Relaxed structures: ZrNi6Ge6

One point defect at a time was put into ZrNi6Ge6: Zr-on-Ge antisite (site 1 of 3); Ge vacancy (site 2 of 3). The perfect cell has 39 atoms. Its lattice was held, and the atoms relaxed.

ZrNi6Ge6 (P-31m), relaxed in PBEsol:
{"group": "P-31m", "cell": {"a": 5.045, "c": 7.737}, "sites": [["Ge", "2c", "1/3", "2/3", 0], ["Ge", "2d", "1/3", "2/3", 0.5], ["Ge", "2e", 0, 0, 0.3405], ["Ni", "6k", 0, 0.4995, 0.2495], ["Zr", "1a", 0, 0, 0]]}

A neutral Zr-on-Ge antisite (site 1 of 3) in ZrNi6Ge6 (P-31m), 39-atom cell, relaxed in PBEsol:
{"group": "R32", "cell": {"a": 8.738, "c": 23.211}, "sites": [["Ge", "3a", 0, 0, 0], ["Ge", "6c", 0, 0, 0.1666], ["Ge", "6c", 0, 0, 0.3308], ["Ge", "9d", 0, 0.327, 0], ["Ge", "9e", 0, 0.3191, 0.5], ["Ge", "18f", 0.001, 0.6656, 0.0531], ["Ni", "18f", 0, 0.1677, 0.2489], ["Ni", "18f", 0.0058, 0.1688, 0.916], ["Ni", "18f", 0.0063, 0.1718, 0.5885], ["Zr", "3b", 0, 0, 0.5], ["Zr", "9e", 0, 0.6515, 0.5]]}

A neutral Zr-on-Ge antisite (site 1 of 3) in ZrNi6Ge6 (P-31m), 39-atom cell, relaxed in r2SCAN:
{"group": "R32", "cell": {"a": 8.796, "c": 23.2}, "sites": [["Ge", "3a", 0, 0, 0], ["Ge", "6c", 0, 0, 0.1667], ["Ge", "6c", 0, 0, 0.331], ["Ge", "9d", 0, 0.3265, 0], ["Ge", "9e", 0, 0.318, 0.5], ["Ge", "18f", 0.0003, 0.6644, 0.947], ["Ni", "18f", 0.0094, 0.1728, 0.2492], ["Ni", "18f", 0.0145, 0.1727, 0.9164], ["Ni", "18f", 0.0174, 0.1773, 0.5889], ["Zr", "3b", 0, 0, 0.5], ["Zr", "9e", 0, 0.6495, 0.5]]}

A neutral Ge vacancy (site 2 of 3) in ZrNi6Ge6 (P-31m), 39-atom cell, relaxed in PBEsol:
{"group": "R32", "cell": {"a": 8.738, "c": 23.211}, "sites": [["Ge", "3b", 0, 0, 0.5], ["Ge", "6c", 0, 0, 0.1672], ["Ge", "6c", 0, 0, 0.3333], ["Ge", "9d", 0, 0.3221, 0], ["Ge", "9e", 0, 0.3319, 0.5], ["Ge", "18f", 0.0002, 0.6777, 0.9473], ["Ni", "18f", 0.0005, 0.1675, 0.9142], ["Ni", "18f", 0.0035, 0.168, 0.4165], ["Ni", "18f", 0.0064, 0.1698, 0.2503], ["Zr", "9e", 0, 0.6664, 0.5]]}

A neutral Ge vacancy (site 2 of 3) in ZrNi6Ge6 (P-31m), 39-atom cell, relaxed in r2SCAN:
{"group": "R32", "cell": {"a": 8.796, "c": 23.2}, "sites": [["Ge", "3b", 0, 0, 0.5], ["Ge", "6c", 0, 0, 0.1672], ["Ge", "6c", 0, 0, 0.3331], ["Ge", "9d", 0, 0.3239, 0], ["Ge", "9e", 0, 0.3309, 0.5], ["Ge", "18f", 0, 0.6805, 0.9474], ["Ni", "18f", 0.0043, 0.1696, 0.9144], ["Ni", "18f", 0.0052, 0.1686, 0.5839], ["Ni", "18f", 0.0148, 0.1742, 0.2504], ["Zr", "9e", 0, 0.6659, 0.5]]}
